Relaxed surfaces of Ni4GaP (Pmc21)

Miller indices refer to the conventional cell with roughly a = 3.6 Å, b = 7.0 Å, c = 5.6 Å. A slab's termination, or an adsorbate's site, needn't be the most stable one. Unless it was free, the lattice is the bulk crystal's, which may come from another functional.

A (010) slab (4 Ga, 16 Ni and 4 P atoms), relaxed in RPBE:
24
Lattice="3.561 0 0 0 5.8039 0 0 0 26.726" pbc="T T F"
Ga 0 1.3 7.038
Ni 1.781 5.505 7.339
Ni 0 3.648 7.813
Ni 1.781 1.952 8.607
P 1.781 4.13 9.009
Ni 0 0.052 9.348
Ni 0 2.852 10.409
P 1.781 1.257 10.696
Ni 1.781 4.82 11.048
Ni 0 0.674 11.889
Ga 0 4.139 12.549
Ni 1.781 2.395 12.704
Ni 1.781 5.297 14.022
Ga 0 1.237 14.177
Ni 0 3.576 14.837
Ni 1.781 1.918 15.678
P 1.781 4.159 16.03
Ni 0 5.754 16.317
Ni 0 2.954 17.378
P 1.781 1.228 17.717
Ni 1.781 4.854 18.119
Ni 0 0.746 18.913
Ni 1.781 2.603 19.387
Ga 0 4.202 19.688

A (010) slab with H added as an adsorbate (8 Ga, 1 H, 32 Ni and 8 P atoms), relaxed in RPBE with the first 36 atoms held:
49
Lattice="3.561 5.8039 0 -3.561 5.8039 0 0 0 26.726" pbc="T T F"
Ga 0 1.3 5.788
Ga 0 7.104 5.788
Ni -1.781 5.505 6.089
Ni 1.781 5.505 6.089
Ni 0 3.648 6.563
Ni 0 9.452 6.563
Ni -1.781 7.756 7.357
Ni 1.781 7.756 7.357
P -1.781 4.13 7.759
P 1.781 4.13 7.759
Ni 0 0.052 8.098
Ni 0 5.855 8.098
Ni 0 2.852 9.159
Ni 0 8.656 9.159
P -1.781 7.061 9.446
P 1.781 7.061 9.446
Ni -1.781 4.82 9.798
Ni 1.781 4.82 9.798
Ni 0 0.674 10.639
Ni 0 6.478 10.639
Ga 0 4.139 11.299
Ga 0 9.943 11.299
Ni -1.781 8.199 11.454
Ni 1.781 8.199 11.454
Ni -1.781 5.297 12.772
Ni 1.781 5.297 12.772
Ga 0 1.237 12.927
Ga 0 7.041 12.927
Ni 0 3.576 13.587
Ni 0 9.38 13.587
Ni -1.781 7.722 14.428
Ni 1.781 7.722 14.428
P -1.781 4.159 14.78
P 1.781 4.159 14.78
Ni 0 5.754 15.067
Ni 0 11.558 15.067
Ni 0 3.034 16.058
Ni 0 8.804 16.07
P -1.859 7.024 16.469
P 1.859 7.024 16.469
Ni -1.804 4.833 16.882
Ni 1.804 4.833 16.882
Ni 0 6.736 17.606
Ni 0 0.572 17.764
Ni -1.453 2.579 18.177
Ni 1.453 2.579 18.177
Ga 0 9.643 18.406
Ga 0 4.485 18.469
H 0 1.788 18.904

A (010) slab with H added as an adsorbate (8 Ga, 1 H, 32 Ni and 8 P atoms), relaxed in RPBE with the first 36 atoms held:
49
Lattice="3.561 5.8039 0 -3.561 5.8039 0 0 0 26.726" pbc="T T F"
Ga 0 1.3 5.788
Ga 0 7.104 5.788
Ni -1.781 5.505 6.089
Ni 1.781 5.505 6.089
Ni 0 3.648 6.563
Ni 0 9.452 6.563
Ni -1.781 7.756 7.357
Ni 1.781 7.756 7.357
P -1.781 4.13 7.759
P 1.781 4.13 7.759
Ni 0 0.052 8.098
Ni 0 5.855 8.098
Ni 0 2.852 9.159
Ni 0 8.656 9.159
P -1.781 7.061 9.446
P 1.781 7.061 9.446
Ni -1.781 4.82 9.798
Ni 1.781 4.82 9.798
Ni 0 0.674 10.639
Ni 0 6.478 10.639
Ga 0 4.139 11.299
Ga 0 9.943 11.299
Ni -1.781 8.199 11.454
Ni 1.781 8.199 11.454
Ni -1.781 5.297 12.772
Ni 1.781 5.297 12.772
Ga 0 1.237 12.927
Ga 0 7.041 12.927
Ni 0 3.576 13.587
Ni 0 9.38 13.587
Ni -1.781 7.722 14.428
Ni 1.781 7.722 14.428
P -1.781 4.159 14.78
P 1.781 4.159 14.78
Ni 0 5.754 15.067
Ni 0 11.558 15.067
Ni 0.013 2.945 16.121
Ni -0.033 8.736 16.129
P -1.734 7.032 16.481
P 1.767 7.026 16.467
Ni 1.792 4.861 16.842
Ni -1.753 4.846 16.882
Ni 0.008 0.795 17.651
Ni 0.031 6.476 17.7
Ni 1.687 8.413 18.118
Ni -1.672 8.393 18.21
Ga 0.034 4.063 18.431
Ga 0.002 10.087 18.434
H 1.257 3.065 19.568

A (010) slab (8 Ga, 32 Ni and 8 P atoms), relaxed in RPBE with the first 36 atoms held:
48
Lattice="3.561 5.8039 0 -3.561 5.8039 0 0 0 26.726" pbc="T T F"
Ga 0 1.3 5.788
Ga 0 7.104 5.788
Ni -1.781 5.505 6.089
Ni 1.781 5.505 6.089
Ni 0 3.648 6.563
Ni 0 9.452 6.563
Ni -1.781 7.756 7.357
Ni 1.781 7.756 7.357
P -1.781 4.13 7.759
P 1.781 4.13 7.759
Ni 0 0.052 8.098
Ni 0 5.855 8.098
Ni 0 2.852 9.159
Ni 0 8.656 9.159
P -1.781 7.061 9.446
P 1.781 7.061 9.446
Ni -1.781 4.82 9.798
Ni 1.781 4.82 9.798
Ni 0 0.674 10.639
Ni 0 6.478 10.639
Ga 0 4.139 11.299
Ga 0 9.943 11.299
Ni -1.781 8.199 11.454
Ni 1.781 8.199 11.454
Ni -1.781 5.297 12.772
Ni 1.781 5.297 12.772
Ga 0 1.237 12.927
Ga 0 7.041 12.927
Ni 0 3.576 13.587
Ni 0 9.38 13.587
Ni -1.781 7.722 14.428
Ni 1.781 7.722 14.428
P -1.781 4.159 14.78
P 1.781 4.159 14.78
Ni 0 5.754 15.067
Ni 0 11.558 15.067
Ni 0 2.96 16.128
Ni 0 8.761 16.126
P -1.77 7.032 16.465
P 1.77 7.032 16.465
Ni -1.787 4.856 16.871
Ni 1.787 4.856 16.871
Ni 0 0.774 17.66
Ni 0 6.528 17.664
Ni -1.74 8.409 18.134
Ni 1.74 8.409 18.134
Ga 0 4.164 18.424
Ga 0 10.053 18.451

A (010) slab with CO added as an adsorbate (1 C, 8 Ga, 32 Ni, 1 O and 8 P atoms), relaxed in RPBE with the first 36 atoms held:
50
Lattice="3.561 5.8039 0 -3.561 5.8039 0 0 0 26.726" pbc="T T F"
Ga 0 1.3 5.788
Ga 0 7.104 5.788
Ni -1.781 5.505 6.089
Ni 1.781 5.505 6.089
Ni 0 3.648 6.563
Ni 0 9.452 6.563
Ni -1.781 7.756 7.357
Ni 1.781 7.756 7.357
P -1.781 4.13 7.759
P 1.781 4.13 7.759
Ni 0 0.052 8.098
Ni 0 5.855 8.098
Ni 0 2.852 9.159
Ni 0 8.656 9.159
P -1.781 7.061 9.446
P 1.781 7.061 9.446
Ni -1.781 4.82 9.798
Ni 1.781 4.82 9.798
Ni 0 0.674 10.639
Ni 0 6.478 10.639
Ga 0 4.139 11.299
Ga 0 9.943 11.299
Ni -1.781 8.199 11.454
Ni 1.781 8.199 11.454
Ni -1.781 5.297 12.772
Ni 1.781 5.297 12.772
Ga 0 1.237 12.927
Ga 0 7.041 12.927
Ni 0 3.576 13.587
Ni 0 9.38 13.587
Ni -1.781 7.722 14.428
Ni 1.781 7.722 14.428
P -1.781 4.159 14.78
P 1.781 4.159 14.78
Ni 0 5.754 15.067
Ni 0 11.558 15.067
Ni 0.049 2.929 16.148
Ni -0.049 8.733 16.148
P 1.781 7.019 16.462
P -1.781 7.055 16.481
Ni -1.781 4.869 16.847
Ni 1.781 4.846 16.868
Ni -0.011 0.746 17.669
Ni 0.011 6.55 17.669
Ni 1.781 8.432 18.099
Ni -1.781 8.351 18.329
Ga -0.006 4.206 18.398
Ga 0.006 10.01 18.398
C -1.781 7.92 20.052
O -1.781 7.59 21.163

A (010) slab with CO added as an adsorbate (1 C, 8 Ga, 32 Ni, 1 O and 8 P atoms), relaxed in RPBE with the first 36 atoms held:
50
Lattice="3.561 5.8039 0 -3.561 5.8039 0 0 0 26.726" pbc="T T F"
Ga 0 1.3 5.788
Ga 0 7.104 5.788
Ni -1.781 5.505 6.089
Ni 1.781 5.505 6.089
Ni 0 3.648 6.563
Ni 0 9.452 6.563
Ni -1.781 7.756 7.357
Ni 1.781 7.756 7.357
P -1.781 4.13 7.759
P 1.781 4.13 7.759
Ni 0 0.052 8.098
Ni 0 5.855 8.098
Ni 0 2.852 9.159
Ni 0 8.656 9.159
P -1.781 7.061 9.446
P 1.781 7.061 9.446
Ni -1.781 4.82 9.798
Ni 1.781 4.82 9.798
Ni 0 0.674 10.639
Ni 0 6.478 10.639
Ga 0 4.139 11.299
Ga 0 9.943 11.299
Ni -1.781 8.199 11.454
Ni 1.781 8.199 11.454
Ni -1.781 5.297 12.772
Ni 1.781 5.297 12.772
Ga 0 1.237 12.927
Ga 0 7.041 12.927
Ni 0 3.576 13.587
Ni 0 9.38 13.587
Ni -1.781 7.722 14.428
Ni 1.781 7.722 14.428
P -1.781 4.159 14.78
P 1.781 4.159 14.78
Ni 0 5.754 15.067
Ni 0 11.558 15.067
Ni 0.035 2.964 16.099
Ni -0.04 8.756 16.107
P -1.818 7.02 16.448
P 1.891 7.029 16.477
Ni -1.812 4.844 16.869
Ni 1.85 4.859 16.89
Ni 0.035 6.642 17.589
Ni 0.046 0.666 17.885
Ni 1.932 8.427 18.12
Ni -1.966 8.343 18.245
Ga 0.018 4.366 18.401
Ga -0.014 9.783 18.449
C 0.686 1.548 19.567
O 0.491 1.308 20.702

A (102) slab (10 Ga, 40 Ni and 10 P atoms), relaxed in r2SCAN with the first 20 atoms held:
60
Lattice="6.8734 0 0 0 8.9914 0 0 0 23.9133" pbc="T T F"
Ni 4.073 1.624 10.07
Ni 2.8 6.119 10.07
Ga 2.64 3.687 10.292
Ga 4.233 8.183 10.292
P 0.848 0.508 11.411
P 6.025 5.003 11.411
Ni 6.309 2.657 11.529
Ni 0.564 7.153 11.529
Ni 5.714 0.079 11.926
Ni 1.16 4.574 11.926
Ni 2.001 2.221 12.053
Ni 4.872 6.717 12.053
Ni 4.073 4.279 12.281
Ni 2.8 8.775 12.281
Ga 4.233 1.847 12.502
Ga 2.64 6.343 12.502
P 0.848 3.163 13.622
P 6.025 7.659 13.622
Ni 0.564 0.817 13.74
Ni 6.309 5.313 13.74
P 0.875 3.987 7.085
P 5.998 8.483 7.085
Ni 0.51 1.787 7.409
Ni 6.364 6.283 7.409
Ni 4.94 1.281 7.622
Ni 5.694 3.644 7.551
Ni 1.933 5.776 7.622
Ni 1.18 8.139 7.551
Ga 2.687 0.906 7.913
Ga 4.187 5.402 7.913
Ni 2.79 3.312 7.958
Ni 4.084 7.807 7.958
P 6.015 2.269 9.21
P 0.858 6.764 9.21
Ni 0.521 4.443 9.403
Ni 6.353 8.939 9.403
Ni 1.212 1.879 9.729
Ni 5.662 6.374 9.729
Ni 4.867 4.035 9.834
Ni 2.006 8.53 9.834
Ni 5.721 2.724 14.162
Ni 1.152 7.22 14.162
Ni 4.901 0.418 14.275
Ni 1.972 4.913 14.275
Ni 2.811 2.473 14.439
Ni 4.062 6.968 14.439
Ga 2.631 0.026 14.67
Ga 4.242 4.522 14.67
Ni 0.533 3.637 15.845
Ni 6.34 8.133 15.845
P 5.985 1.43 16.029
P 0.889 5.925 16.029
Ni 1.218 1.104 16.257
Ni 5.655 5.6 16.257
Ni 3.895 0.817 16.51
Ni 4.915 3.251 16.495
Ni 2.979 5.313 16.51
Ni 1.958 7.747 16.495
Ga 2.646 2.902 16.927
Ga 4.228 7.398 16.927

A (001) slab (4 Ga, 16 Ni and 4 P atoms), relaxed in r2SCAN with the first 10 atoms held:
24
Lattice="3.4551 0 0 0 6.8734 0 0 0 25.0252" pbc="T T F"
Ni 0 4.872 10.548
Ga 0 2.64 11.132
P 1.728 6.025 11.151
Ni 1.728 1.16 11.821
Ni 1.728 4.073 12.283
Ni 0 6.309 12.743
Ni 0 2.001 13.424
P 1.728 0.848 14.027
Ga 0 4.233 14.009
Ni 1.728 5.714 14.697
Ni 0 6.62 7.451
P 1.728 0.902 7.915
Ga 0 4.357 8.088
Ni 0 2.047 8.363
Ni 1.728 5.799 8.954
Ni 1.728 3.259 9.558
Ni 0 0.407 10.197
Ni 1.728 2.811 15.151
Ni 0 0.564 15.56
Ni 0 4.911 16.275
P 1.728 6.002 16.945
Ga 0 2.616 16.962
Ni 1.728 1.171 17.384
Ni 1.728 3.958 17.669

A (011) slab (6 Ga, 24 Ni and 6 P atoms), relaxed in r2SCAN with the first 12 atoms held:
36
Lattice="3.4551 0 0 0 8.963 0 0 0 26.2107" pbc="T T F"
Ga 0 2.835 11.439
Ni 1.728 4.673 11.401
Ni 0 0.431 11.8
Ni 1.728 7.481 12.2
Ga 0 5.903 12.622
Ni 1.728 2.142 12.917
Ni 0 3.817 13.607
P 1.728 0.173 13.692
Ni 0 7.864 13.97
Ni 1.728 5.543 14.424
Ni 0 1.412 14.731
P 1.728 3.319 14.809
Ga 0 8.164 7.021
Ni 1.728 0.858 7.489
Ni 1.728 3.939 7.79
Ga 0 2.399 7.881
Ni 0 5.91 7.877
Ni 1.728 7.575 8.567
Ni 0 0.309 9.23
P 1.728 5.512 9.268
Ni 0 4.146 9.573
Ni 1.728 2.018 9.915
Ni 0 6.753 10.367
P 1.728 8.729 10.428
Ga 0 6.473 15.822
Ni 1.728 8.305 15.785
Ni 0 4.044 16.146
Ni 1.728 2.222 16.666
Ga 0 0.606 17.002
Ni 1.728 5.693 17.216
Ni 0 7.412 17.978
P 1.728 3.739 18.318
Ni 1.728 0.147 18.508
Ni 0 2.473 18.497
Ni 0 5.028 18.843
P 1.728 6.936 19.14
